Relaxed structures: P63/mcm Y5Si3(10-10) on Fm-3m YP(100)

3 cells of Y5Si3(10-10) on 10 of YP(100), with [1-210] along [011]; the film is strained by +4.8% and −5.0% in the plane and +0.7% along its normal. The learned potential PET-MAD placed the film on the substrate, for up to three pairs of terminations. DFT then relaxed up to 6 Å on each side of the interface, with the rest of the substrate held and the rest of the film rigid, and the same atoms of each slab alone.

The interface (50 P, 36 Si and 110 Y atoms), relaxed in r2SCAN+rVV10:
196
Lattice="8.018 0 0 0 20.045 0 0 0 40.32" pbc="T T F"
P 2.005 2.008 6.817
P 6.014 2.008 6.817
P 2.005 6.017 6.817
P 6.014 6.017 6.817
P 2.005 10.026 6.817
P 6.014 10.026 6.817
P 2.005 14.035 6.817
P 6.014 14.035 6.817
P 2.005 18.044 6.817
P 6.014 18.044 6.817
Y -0.001 0.004 6.935
Y 4.008 0.004 6.935
Y -0.001 4.013 6.935
Y 4.008 4.013 6.935
Y -0.001 8.022 6.935
Y 4.008 8.022 6.935
Y -0.001 12.031 6.935
Y 4.008 12.031 6.935
Y -0.001 16.04 6.935
Y 4.008 16.04 6.935
P 4.006 0.002 9.689
P 8.015 0.002 9.689
Y 2.004 2.006 9.663
Y 6.013 2.006 9.663
P 4.006 4.011 9.689
P 8.015 4.011 9.689
Y 2.004 6.015 9.663
Y 6.013 6.015 9.663
P 4.006 8.02 9.689
P 8.015 8.02 9.689
Y 2.004 10.024 9.663
Y 6.013 10.024 9.663
P 4.006 12.029 9.689
P 8.015 12.029 9.689
Y 2.004 14.033 9.663
Y 6.013 14.033 9.663
P 4.006 16.038 9.689
P 8.015 16.038 9.689
Y 2.004 18.042 9.663
Y 6.013 18.042 9.663
Y 0 0 12.508
Y 4.009 0 12.508
P 2.005 2.005 12.508
P 6.013 2.005 12.508
Y 0 4.009 12.508
Y 4.009 4.009 12.508
P 2.005 6.013 12.508
P 6.013 6.013 12.508
Y 0 8.018 12.508
Y 4.009 8.018 12.508
P 2.005 10.023 12.508
P 6.013 10.023 12.508
Y 0 12.027 12.508
Y 4.009 12.027 12.508
P 2.005 14.032 12.508
P 6.013 14.032 12.508
Y 0 16.036 12.508
Y 4.009 16.036 12.508
P 2.005 18.041 12.508
P 6.013 18.041 12.508
Y 2 2.005 15.322
Y 6.001 2.016 15.32
P 4.013 4.018 15.306
Y 1.998 6.014 15.292
Y 6.028 6.017 15.319
P 8.002 8.03 15.328
Y 2.015 10.018 15.285
Y 6.006 10.02 15.283
P 4.035 12.037 15.338
Y 1.992 14.029 15.294
Y 6.037 14.022 15.29
P 4.026 16.02 15.337
Y 5.996 18.035 15.324
Y 2.013 18.051 15.323
P 7.999 20.042 15.296
P 4.003 0 15.39
P 0.001 4.005 15.391
P 4.032 8.017 15.376
P 7.995 12.014 15.377
P 8.011 16.045 15.389
Y 7.856 0.019 17.927
Y 4.082 4.084 17.962
Y 8.012 8.061 18.016
Y 3.976 12.064 18.027
Y 4.112 15.92 18.003
P 2.002 5.997 18.144
Y 4.018 7.959 18.118
P 2.02 10 18.086
Y 8.016 11.931 18.106
P 2.006 14.044 18.12
Y 0.062 16.109 18.119
Y 4.007 0.029 18.151
Y 0.012 3.989 18.163
P 1.967 1.951 18.309
P 5.971 2.05 18.29
P 2.007 18.108 18.305
P 6.071 6.052 18.387
P 5.96 17.997 18.408
P 5.903 10.061 18.705
P 6.132 13.985 18.688
Y 1.436 6.498 20.741
Y 2.64 10.086 20.701
Y 1.468 13.656 20.741
Y 1.235 19.997 20.697
Y 2.854 3.011 20.766
Y 2.916 17.058 20.768
Y 6.299 2.011 21.113
Y 5.682 5.474 21.163
Y 5.577 12.187 21.246
Y 5.973 18.683 21.206
Y 6.569 8.881 21.267
Y 6.4 15.391 21.286
Si 3.741 0.343 21.742
Si 0.364 3.945 21.727
Si 3.814 7.623 21.813
Si 0.305 11.13 21.89
Si 0.436 17.276 21.886
Si 3.794 14.427 22.035
Si 7.708 6.767 23.142
Si 4.433 10.038 23.085
Si 7.721 13.338 23.095
Si 7.703 0.082 23.197
Si 4.457 3.469 23.188
Si 4.443 16.643 23.185
Y 2.287 5.366 23.735
Y 1.784 8.756 23.735
Y 2.405 12.112 23.714
Y 1.841 1.993 23.759
Y 1.769 15.414 23.828
Y 2.294 18.719 23.797
Y 5.144 0.712 24.311
Y 7.014 4.008 24.326
Y 5.171 7.337 24.366
Y 6.948 10.696 24.393
Y 6.979 17.399 24.389
Y 5.219 14.023 24.454
Si 1.255 3.776 26.148
Y 4.148 3.761 26.15
Y 4.148 10.442 26.15
Si 1.255 10.458 26.148
Si 1.255 17.14 26.148
Y 4.148 17.124 26.15
Si 2.882 0.412 26.15
Y 8.007 0.413 26.151
Si 2.882 7.094 26.15
Y 8.007 7.095 26.151
Si 2.882 13.775 26.15
Y 8.007 13.777 26.151
Y 5.11 0.419 27.926
Y 7.045 3.751 27.924
Y 5.11 7.101 27.926
Y 7.045 10.433 27.924
Y 5.11 13.782 27.926
Y 7.045 17.115 27.924
Y 2.069 2.089 28.612
Y 2.068 5.431 28.621
Y 2.069 8.771 28.612
Y 2.068 12.113 28.621
Y 2.069 15.453 28.612
Y 2.068 18.795 28.621
Si 7.694 0.461 29.058
Si 4.46 3.691 29.06
Si 7.694 7.143 29.058
Si 4.46 10.373 29.06
Si 7.694 13.825 29.058
Si 4.46 17.055 29.06
Si 3.681 0.455 30.639
Si 0.455 3.805 30.633
Si 3.681 7.136 30.639
Si 0.455 10.487 30.633
Si 3.681 13.818 30.639
Si 0.455 17.168 30.633
Y 6.047 5.424 30.849
Y 6.047 12.106 30.849
Y 6.047 18.787 30.849
Y 6.113 2.084 31.168
Y 6.113 8.766 31.168
Y 6.113 15.447 31.168
Y 1.105 0.38 31.7
Y 3.024 3.664 31.704
Y 1.105 7.062 31.7
Y 3.024 10.346 31.704
Y 1.105 13.744 31.7
Y 3.024 17.027 31.704
Si 6.981 0.285 33.357
Si 5.162 3.858 33.351
Si 6.981 6.967 33.357
Si 5.162 10.539 33.351
Si 6.981 13.649 33.357
Si 5.162 17.221 33.351
Y 7.892 4.208 33.535
Y 4.248 6.631 33.528
Y 7.892 10.89 33.535
Y 4.248 13.313 33.528
Y 7.892 17.572 33.535
Y 4.248 19.995 33.528

The strained slab of P63/mcm Y5Si3(10-10) alone (36 Si and 60 Y atoms), relaxed in r2SCAN+rVV10:
96
Lattice="8.018 0 0 0 20.045 0 0 0 25.92" pbc="T T F"
Y 1.119 0.875 6.524
Y 3.024 4.213 6.533
Y 1.119 7.555 6.524
Y 3.023 10.895 6.532
Y 1.12 14.239 6.524
Y 3.023 17.578 6.532
Y 5.769 2.089 7.174
Y 6.396 5.429 7.184
Y 5.768 8.77 7.175
Y 6.397 12.111 7.184
Y 5.768 15.452 7.174
Y 6.397 18.793 7.185
Si 3.65 0.173 7.63
Si 0.494 3.503 7.638
Si 3.65 6.854 7.63
Si 0.494 10.183 7.639
Si 3.65 13.534 7.631
Si 0.494 16.865 7.639
Si 7.702 0.72 9.052
Si 4.462 4.051 9.055
Si 7.702 7.401 9.052
Si 4.462 10.734 9.054
Si 7.702 14.084 9.052
Si 4.462 17.415 9.054
Y 2.304 2.121 9.585
Y 1.84 5.464 9.57
Y 2.304 8.803 9.585
Y 1.839 12.146 9.57
Y 2.305 15.484 9.585
Y 1.839 18.828 9.57
Y 5.142 0.175 10.225
Y 7.02 3.511 10.228
Y 5.142 6.855 10.225
Y 7.019 10.191 10.228
Y 5.143 13.537 10.225
Y 7.019 16.874 10.228
Si 2.885 0.394 12.011
Y 8.011 0.395 12.012
Y 4.152 3.743 12.011
Si 1.258 3.758 12.009
Si 2.885 7.075 12.011
Y 8.011 7.077 12.012
Si 1.258 10.44 12.009
Y 4.152 10.424 12.011
Si 2.885 13.757 12.011
Y 8.011 13.758 12.012
Si 1.258 17.122 12.009
Y 4.152 17.106 12.011
Y 5.113 0.401 13.787
Y 7.048 3.733 13.785
Y 5.113 7.083 13.787
Y 7.048 10.415 13.785
Y 5.113 13.764 13.787
Y 7.048 17.097 13.785
Y 2.073 2.071 14.473
Y 2.072 5.413 14.482
Y 2.073 8.753 14.473
Y 2.072 12.095 14.482
Y 2.073 15.435 14.473
Y 2.072 18.777 14.482
Si 7.697 0.443 14.919
Si 4.464 3.673 14.921
Si 7.697 7.125 14.919
Si 4.464 10.355 14.921
Si 7.697 13.807 14.919
Si 4.464 17.037 14.921
Si 3.685 0.436 16.5
Si 0.459 3.787 16.495
Si 3.685 7.118 16.5
Si 0.459 10.469 16.495
Si 3.685 13.8 16.5
Si 0.459 17.15 16.495
Y 6.05 5.406 16.71
Y 6.05 12.088 16.71
Y 6.05 18.769 16.71
Y 6.117 2.066 17.029
Y 6.117 8.748 17.029
Y 6.117 15.429 17.029
Y 1.109 0.362 17.561
Y 3.028 3.646 17.565
Y 1.109 7.044 17.561
Y 3.028 10.328 17.565
Y 1.109 13.726 17.561
Y 3.028 17.009 17.565
Si 6.985 0.267 19.218
Si 5.165 3.84 19.212
Si 6.985 6.949 19.218
Si 5.165 10.521 19.212
Si 6.985 13.631 19.218
Si 5.165 17.203 19.212
Y 7.896 4.191 19.397
Y 4.251 6.613 19.389
Y 7.896 10.872 19.397
Y 4.251 13.295 19.389
Y 7.896 17.554 19.397
Y 4.251 19.977 19.389

The interface (50 P, 36 Si and 110 Y atoms), relaxed in r2SCAN+rVV10:
196
Lattice="8.018 0 0 0 20.045 0 0 0 40.32" pbc="T T F"
P 2.005 2.008 6.75
P 6.014 2.008 6.75
P 2.005 6.017 6.75
P 6.014 6.017 6.75
P 2.005 10.026 6.75
P 6.014 10.026 6.75
P 2.005 14.035 6.75
P 6.014 14.035 6.75
P 2.005 18.044 6.75
P 6.014 18.044 6.75
Y -0.001 0.004 6.869
Y 4.008 0.004 6.869
Y -0.001 4.013 6.869
Y 4.008 4.013 6.869
Y -0.001 8.022 6.869
Y 4.008 8.022 6.869
Y -0.001 12.031 6.869
Y 4.008 12.031 6.869
Y -0.001 16.04 6.869
Y 4.008 16.04 6.869
P 4.006 0.002 9.623
P 8.015 0.002 9.623
Y 2.004 2.006 9.597
Y 6.013 2.006 9.597
P 4.006 4.011 9.623
P 8.015 4.011 9.623
Y 2.004 6.015 9.597
Y 6.013 6.015 9.597
P 4.006 8.02 9.623
P 8.015 8.02 9.623
Y 2.004 10.024 9.597
Y 6.013 10.024 9.597
P 4.006 12.029 9.623
P 8.015 12.029 9.623
Y 2.004 14.033 9.597
Y 6.013 14.033 9.597
P 4.006 16.038 9.623
P 8.015 16.038 9.623
Y 2.004 18.042 9.597
Y 6.013 18.042 9.597
Y 0 0 12.442
Y 4.009 0 12.442
P 2.005 2.005 12.442
P 6.013 2.005 12.442
Y 0 4.009 12.442
Y 4.009 4.009 12.442
P 2.005 6.013 12.442
P 6.013 6.013 12.442
Y 0 8.018 12.442
Y 4.009 8.018 12.442
P 2.005 10.023 12.442
P 6.013 10.023 12.442
Y 0 12.027 12.442
Y 4.009 12.027 12.442
P 2.005 14.032 12.442
P 6.013 14.032 12.442
Y 0 16.036 12.442
Y 4.009 16.036 12.442
P 2.005 18.041 12.442
P 6.013 18.041 12.442
Y 6.015 1.985 15.236
Y 2.002 6.006 15.236
Y 6.018 6.02 15.237
Y 2.005 10.041 15.236
Y 1.989 14.038 15.214
Y 6.031 18.033 15.217
Y 2.007 2.01 15.268
P 4.029 4.001 15.264
P 8.002 3.998 15.262
P 0.018 8.028 15.262
P 3.991 8.024 15.264
Y 6.013 10.016 15.268
P 0.005 12.053 15.287
P 3.994 12.057 15.314
Y 6.018 14.05 15.254
Y 2.003 18.02 15.254
P 4.025 20.014 15.314
P 8.015 20.018 15.286
P 0.001 16.035 15.412
P 4.01 16.035 15.351
Y 0.098 0 18.049
Y 4.061 3.993 18.001
Y 7.95 3.984 18.02
Y 0.071 8.04 18.02
Y 3.96 8.031 18.002
P 5.984 14.076 18.041
P 2.038 17.991 18.041
Y 3.926 0.046 18.075
P 6.012 1.937 18.083
P 2.027 2.091 18.147
P 2.013 5.932 18.058
P 6.008 6.092 18.059
P 5.994 9.934 18.148
P 2.01 10.087 18.083
Y 4.095 11.978 18.074
Y 7.924 12.023 18.051
Y 4.012 16.034 18.131
Y 0.001 16.034 18.338
P 2.072 13.971 18.89
P 5.954 18.097 18.881
Y 6.072 1.284 20.736
Y 1.962 5.121 20.68
Y 6.059 6.904 20.681
Y 1.956 10.737 20.735
Y 5.783 14.143 20.729
Y 2.239 17.918 20.729
Si 0.592 13.898 20.771
Si 7.429 18.175 20.77
Si 0.641 0.249 20.894
Si 7.388 11.774 20.897
Si 7.265 4.22 21.057
Si 0.758 7.804 21.058
Y 2.981 0.928 22.422
Y 5.047 11.072 22.416
Y 2.986 14.38 22.352
Y 5.04 17.672 22.352
Y 4.969 4.18 22.593
Y 3.055 7.833 22.594
Y 0.007 16.035 23.034
Y 0.076 2.646 23.302
Y 7.96 9.378 23.306
Y 8.017 6.012 23.399
Y 0.074 12.741 23.47
Y 7.942 19.328 23.468
Si 2.478 10.981 23.649
Si 5.573 14.398 23.644
Si 2.454 17.682 23.643
Si 5.552 1.053 23.652
Si 2.403 4.35 23.666
Si 5.623 7.689 23.668
Si 1.633 0.979 25.191
Si 6.414 4.28 25.217
Si 1.612 7.739 25.219
Si 6.393 11.041 25.191
Si 1.629 14.498 25.16
Si 6.398 17.566 25.159
Y 4.013 2.673 25.634
Y 4.015 6.014 25.627
Y 4.013 9.354 25.634
Y 4.015 12.696 25.627
Y 4.013 16.036 25.634
Y 4.015 19.377 25.627
Y 7.057 1.002 26.326
Y 0.971 4.341 26.321
Y 7.057 7.683 26.326
Y 0.971 11.023 26.321
Y 7.057 14.365 26.326
Y 0.971 17.704 26.321
Y 1.935 0.997 28.099
Si 4.827 0.996 28.098
Y 6.094 4.345 28.097
Si 3.2 4.361 28.096
Y 1.935 7.679 28.099
Si 4.827 7.678 28.098
Si 3.2 11.042 28.096
Y 6.094 11.027 28.097
Y 1.935 14.361 28.099
Si 4.827 14.359 28.098
Si 3.2 17.724 28.096
Y 6.094 17.708 28.097
Y 7.057 1.002 29.863
Y 0.972 4.339 29.861
Y 7.057 7.683 29.863
Y 0.972 11.021 29.861
Y 7.057 14.365 29.863
Y 0.972 17.703 29.861
Y 4.018 2.676 30.54
Y 4.018 9.358 30.54
Y 4.018 16.039 30.54
Y 4.016 6.017 30.554
Y 4.016 12.699 30.554
Y 4.016 19.381 30.554
Si 1.618 1.012 31.034
Si 6.411 4.346 31.034
Si 1.618 7.694 31.034
Si 6.411 11.028 31.034
Si 1.618 14.376 31.034
Si 6.411 17.709 31.034
Si 5.59 1.012 32.565
Si 2.435 4.338 32.566
Si 5.59 7.694 32.565
Si 2.435 11.02 32.566
Si 5.59 14.376 32.565
Si 2.435 17.701 32.566
Y 0.005 2.676 32.905
Y 0.002 6.018 32.892
Y 0.005 9.358 32.905
Y 0.002 12.7 32.892
Y 0.005 16.04 32.905
Y 0.002 19.381 32.892
Y 3.012 1.012 33.572
Y 5.016 4.34 33.573
Y 3.012 7.694 33.572
Y 5.016 11.022 33.573
Y 3.012 14.375 33.572
Y 5.016 17.704 33.573

The strained slab of P63/mcm Y5Si3(10-10) alone (36 Si and 60 Y atoms), relaxed in r2SCAN+rVV10:
96
Lattice="8.018 0 0 0 20.045 0 0 0 25.92" pbc="T T F"
Y 1.914 5.001 6.487
Y 6.122 7.026 6.488
Y 5.92 14.188 6.514
Y 2.116 17.887 6.513
Y 6.035 0.942 6.561
Y 2.001 11.087 6.56
Si 0.692 0.292 6.736
Si 7.344 11.738 6.735
Si 7.209 4.309 6.757
Si 0.828 7.718 6.758
Si 0.689 13.796 6.756
Si 7.347 18.278 6.756
Y 2.985 0.879 8.282
Y 4.96 4.199 8.329
Y 3.076 7.825 8.33
Y 5.052 11.144 8.28
Y 2.999 14.362 8.28
Y 5.038 17.708 8.279
Y 0.011 16.037 8.884
Y 0.059 2.642 8.965
Y 7.981 9.386 8.966
Y 0.008 6.015 9.192
Si 5.571 1.033 9.441
Si 2.401 4.35 9.427
Si 5.635 7.683 9.429
Si 2.466 10.999 9.439
Y 0.031 12.725 9.352
Si 5.587 14.408 9.435
Si 2.45 17.67 9.433
Y 8.001 19.35 9.352
Si 1.636 1.056 11.006
Si 6.419 4.269 10.998
Si 1.618 7.757 10.998
Si 6.401 10.971 11.005
Si 1.625 14.493 11.004
Si 6.412 17.578 11.004
Y 4.018 2.674 11.445
Y 4.02 6.016 11.438
Y 4.018 9.356 11.445
Y 4.02 12.697 11.438
Y 4.018 16.038 11.445
Y 4.02 19.379 11.438
Y 7.062 1.003 12.137
Y 0.977 4.343 12.131
Y 7.062 7.685 12.137
Y 0.977 11.024 12.131
Y 7.062 14.367 12.137
Y 0.977 17.706 12.131
Y 1.94 0.999 13.909
Si 4.832 0.998 13.908
Y 6.099 4.347 13.908
Si 3.206 4.362 13.906
Y 1.94 7.681 13.909
Si 4.832 7.679 13.908
Si 3.206 11.044 13.906
Y 6.099 11.028 13.908
Y 1.94 14.363 13.909
Si 4.832 14.361 13.908
Si 3.206 17.726 13.906
Y 6.099 17.71 13.908
Y 7.062 1.003 15.673
Y 0.977 4.341 15.672
Y 7.062 7.685 15.673
Y 0.977 11.023 15.672
Y 7.062 14.367 15.673
Y 0.977 17.704 15.672
Y 4.023 2.678 16.35
Y 4.021 6.019 16.365
Y 4.023 9.359 16.35
Y 4.021 12.7 16.365
Y 4.023 16.041 16.35
Y 4.021 19.382 16.365
Si 1.623 1.014 16.845
Si 6.416 4.348 16.844
Si 1.623 7.696 16.845
Si 6.416 11.029 16.844
Si 1.623 14.377 16.845
Si 6.416 17.711 16.844
Si 5.595 1.014 18.375
Si 2.44 4.34 18.377
Si 5.595 7.696 18.375
Si 2.44 11.022 18.377
Si 5.595 14.377 18.375
Si 2.44 17.703 18.377
Y 0.01 2.678 18.716
Y 0.007 6.02 18.703
Y 0.01 9.36 18.716
Y 0.007 12.701 18.703
Y 0.01 16.041 18.716
Y 0.007 19.383 18.703
Y 3.018 1.014 19.382
Y 5.021 4.342 19.384
Y 3.018 7.695 19.382
Y 5.021 11.024 19.384
Y 3.018 14.377 19.382
Y 5.021 17.705 19.384

The interface (50 P, 36 Si and 110 Y atoms), relaxed in r2SCAN+rVV10:
196
Lattice="8.018 0 0 0 20.045 0 0 0 40.32" pbc="T T F"
P 2.005 2.008 6.763
P 6.014 2.008 6.763
P 2.005 6.017 6.763
P 6.014 6.017 6.763
P 2.005 10.026 6.763
P 6.014 10.026 6.763
P 2.005 14.035 6.763
P 6.014 14.035 6.763
P 2.005 18.044 6.763
P 6.014 18.044 6.763
Y -0.001 0.004 6.881
Y 4.008 0.004 6.881
Y -0.001 4.013 6.881
Y 4.008 4.013 6.881
Y -0.001 8.022 6.881
Y 4.008 8.022 6.881
Y -0.001 12.031 6.881
Y 4.008 12.031 6.881
Y -0.001 16.04 6.881
Y 4.008 16.04 6.881
P 4.006 0.002 9.635
P 8.015 0.002 9.635
Y 2.004 2.006 9.609
Y 6.013 2.006 9.609
P 4.006 4.011 9.635
P 8.015 4.011 9.635
Y 2.004 6.015 9.609
Y 6.013 6.015 9.609
P 4.006 8.02 9.635
P 8.015 8.02 9.635
Y 2.004 10.024 9.609
Y 6.013 10.024 9.609
P 4.006 12.029 9.635
P 8.015 12.029 9.635
Y 2.004 14.033 9.609
Y 6.013 14.033 9.609
P 4.006 16.038 9.635
P 8.015 16.038 9.635
Y 2.004 18.042 9.609
Y 6.013 18.042 9.609
Y 0 0 12.454
Y 4.009 0 12.454
P 2.005 2.005 12.454
P 6.013 2.005 12.454
Y 0 4.009 12.454
Y 4.009 4.009 12.454
P 2.005 6.013 12.454
P 6.013 6.013 12.454
Y 0 8.018 12.454
Y 4.009 8.018 12.454
P 2.005 10.023 12.454
P 6.013 10.023 12.454
Y 0 12.027 12.454
Y 4.009 12.027 12.454
P 2.005 14.032 12.454
P 6.013 14.032 12.454
Y 0 16.036 12.454
Y 4.009 16.036 12.454
P 2.005 18.041 12.454
P 6.013 18.041 12.454
Y 6.009 2.015 15.239
Y 6.011 10.01 15.242
P 7.992 16.035 15.229
P 4.004 0.034 15.308
P 8.017 0.033 15.282
Y 2.018 2.012 15.277
P 0.004 3.996 15.259
P 4.003 4.014 15.322
Y 2.009 6.012 15.26
Y 6.013 6.012 15.259
P 0.006 8.033 15.261
P 4.004 8.012 15.335
Y 2.02 10.013 15.27
P 0.003 11.99 15.291
P 4.005 11.99 15.313
Y 2.003 14.028 15.265
Y 6.001 14.018 15.279
P 4.011 16.035 15.31
Y 2.002 18.043 15.264
Y 5.999 18.054 15.278
Y 7.944 16.041 17.944
Y 8.002 0.001 17.975
Y 8.003 4.039 17.953
Y 8.01 7.979 17.952
Y 8.009 12.031 17.989
Y 4.04 4.075 18.062
P 6.088 6.011 18.091
Y 4.053 7.935 18.078
Y 3.969 12.06 18.098
P 1.952 14.055 18.082
Y 3.992 16.037 18.053
P 1.95 18.021 18.084
Y 3.965 20.015 18.094
P 6.02 13.946 18.155
P 6.016 18.128 18.162
P 2.033 2.099 18.449
P 1.974 6.006 18.443
P 5.998 2.066 18.509
P 2.053 9.911 18.53
P 6.012 9.959 18.524
Si 7.056 2.868 20.509
Si 3.705 5.916 20.529
Si 7.056 9.107 20.517
Si 7.212 16.073 20.744
Y 1.581 14.374 20.835
Y 1.586 17.751 20.843
Si 3.764 12.574 20.861
Si 3.776 19.557 20.865
Y 1.475 4.314 21.021
Y 6.421 6.03 20.962
Y 1.547 7.724 20.968
Y 1.343 1.011 21.071
Y 1.301 11.051 21.137
Y 6.434 13.235 21.058
Y 6.452 18.94 21.075
Y 4.455 9.818 21.342
Y 4.427 2.336 21.35
Y 4.459 16.091 21.771
Y 7.275 2.725 23.339
Si 0.483 6.066 23.258
Y 7.279 9.217 23.341
Si 0.503 12.871 23.339
Si 0.505 19.296 23.34
Si 2.235 2.666 23.367
Y 3.493 6.065 23.366
Si 2.252 9.362 23.352
Si 2.218 16.048 23.439
Y 7.354 16.051 23.45
Y 3.446 12.779 23.49
Y 3.451 19.387 23.494
Y 6.384 6.006 25.124
Y 6.371 12.665 25.089
Y 6.371 19.405 25.097
Y 4.396 2.716 25.16
Y 4.402 9.346 25.158
Y 4.419 16.058 25.195
Y 1.377 1.023 25.831
Y 1.378 4.363 25.823
Y 1.377 7.705 25.831
Y 1.378 11.044 25.823
Y 1.377 14.386 25.831
Y 1.378 17.726 25.823
Si 6.993 2.699 26.294
Si 3.78 6.03 26.293
Si 6.993 9.381 26.294
Si 3.78 12.712 26.293
Si 6.993 16.062 26.294
Si 3.78 19.393 26.293
Si 2.984 2.698 27.785
Si 7.788 6.027 27.784
Si 2.984 9.38 27.785
Si 7.788 12.709 27.784
Si 2.984 16.061 27.785
Si 7.788 19.391 27.784
Y 5.387 1.021 28.248
Y 5.387 7.703 28.248
Y 5.387 14.385 28.248
Y 5.385 4.362 28.255
Y 5.385 11.043 28.255
Y 5.385 17.725 28.255
Y 0.417 2.752 28.945
Y 2.336 6.079 28.937
Y 0.417 9.434 28.945
Y 2.336 12.761 28.937
Y 0.417 16.115 28.945
Y 2.336 19.442 28.937
Si 6.272 2.574 30.732
Y 3.312 2.692 30.682
Si 4.502 5.968 30.73
Y 7.465 6.072 30.678
Si 6.272 9.256 30.732
Y 3.312 9.374 30.682
Si 4.502 12.65 30.73
Y 7.465 12.754 30.678
Si 6.272 15.938 30.732
Y 3.312 16.056 30.682
Si 4.502 19.331 30.73
Y 7.465 19.435 30.678
Y 0.509 2.266 32.659
Y 2.256 5.615 32.65
Y 0.509 8.948 32.659
Y 2.256 12.297 32.65
Y 0.509 15.629 32.659
Y 2.256 18.978 32.65
Y 5.583 4.363 32.992
Y 5.583 11.045 32.992
Y 5.583 17.726 32.992
Y 5.202 1.023 33.054
Y 5.202 7.704 33.054
Y 5.202 14.386 33.054
Si 3.151 2.975 33.536
Si 7.635 6.306 33.539
Si 3.151 9.657 33.536
Si 7.635 12.987 33.539
Si 3.151 16.338 33.536
Si 7.635 19.669 33.539

The strained slab of P63/mcm Y5Si3(10-10) alone (36 Si and 60 Y atoms), relaxed in r2SCAN+rVV10:
96
Lattice="8.018 0 0 0 20.045 0 0 0 26.88" pbc="T T F"
Si 7.111 2.371 6.958
Si 3.59 5.706 6.958
Si 7.113 9.048 6.958
Si 3.59 12.389 6.958
Si 7.112 15.739 6.958
Si 3.592 19.078 6.959
Y 1.531 0.993 7.454
Y 1.153 4.331 7.468
Y 1.534 7.673 7.455
Y 1.151 11.014 7.472
Y 1.533 14.358 7.452
Y 1.156 17.697 7.467
Y 4.457 3.059 7.822
Y 6.244 6.4 7.817
Y 4.461 9.747 7.822
Y 6.242 13.091 7.816
Y 4.459 16.432 7.823
Y 6.246 19.765 7.817
Y 7.277 2.621 9.793
Si 2.215 2.748 9.77
Y 3.427 5.969 9.791
Si 0.471 6.103 9.768
Y 7.278 9.298 9.793
Si 2.216 9.431 9.769
Y 3.425 12.654 9.791
Si 0.47 12.789 9.766
Y 7.279 15.987 9.793
Si 2.216 16.113 9.768
Y 3.426 19.34 9.792
Si 0.471 19.465 9.768
Y 4.375 2.603 11.529
Y 6.33 5.937 11.527
Y 4.375 9.282 11.529
Y 6.33 12.618 11.526
Y 4.375 15.965 11.528
Y 6.33 19.301 11.527
Y 1.343 1.01 12.233
Y 1.344 4.35 12.225
Y 1.343 7.692 12.233
Y 1.344 11.032 12.225
Y 1.343 14.374 12.233
Y 1.344 17.713 12.225
Si 6.959 2.687 12.697
Si 3.746 6.018 12.696
Si 6.959 9.368 12.697
Si 3.746 12.699 12.696
Si 6.959 16.05 12.697
Si 3.746 19.381 12.696
Si 2.95 2.685 14.188
Si 7.754 6.015 14.186
Si 2.95 9.367 14.188
Si 7.754 12.696 14.186
Si 2.95 16.049 14.188
Si 7.754 19.378 14.186
Y 5.353 1.009 14.65
Y 5.353 7.691 14.65
Y 5.353 14.372 14.65
Y 5.351 4.349 14.657
Y 5.351 11.031 14.657
Y 5.351 17.712 14.657
Y 0.383 2.739 15.348
Y 2.302 6.066 15.34
Y 0.383 9.421 15.348
Y 2.302 12.748 15.34
Y 0.383 16.103 15.348
Y 2.302 19.43 15.34
Si 6.238 2.562 17.134
Y 3.278 2.68 17.084
Si 4.468 5.955 17.132
Y 7.431 6.059 17.08
Si 6.238 9.243 17.134
Y 3.278 9.361 17.084
Si 4.468 12.637 17.132
Y 7.431 12.741 17.08
Si 6.238 15.925 17.134
Y 3.278 16.043 17.084
Si 4.468 19.319 17.132
Y 7.431 19.423 17.08
Y 0.475 2.253 19.061
Y 2.222 5.602 19.052
Y 0.475 8.935 19.061
Y 2.222 12.284 19.052
Y 0.475 15.617 19.061
Y 2.222 18.966 19.052
Y 5.549 4.35 19.395
Y 5.549 11.032 19.395
Y 5.549 17.714 19.395
Y 5.168 1.01 19.456
Y 5.168 7.692 19.456
Y 5.168 14.373 19.456
Si 3.117 2.962 19.938
Si 7.601 6.293 19.941
Si 3.117 9.644 19.938
Si 7.601 12.975 19.941
Si 3.117 16.326 19.938
Si 7.601 19.656 19.941
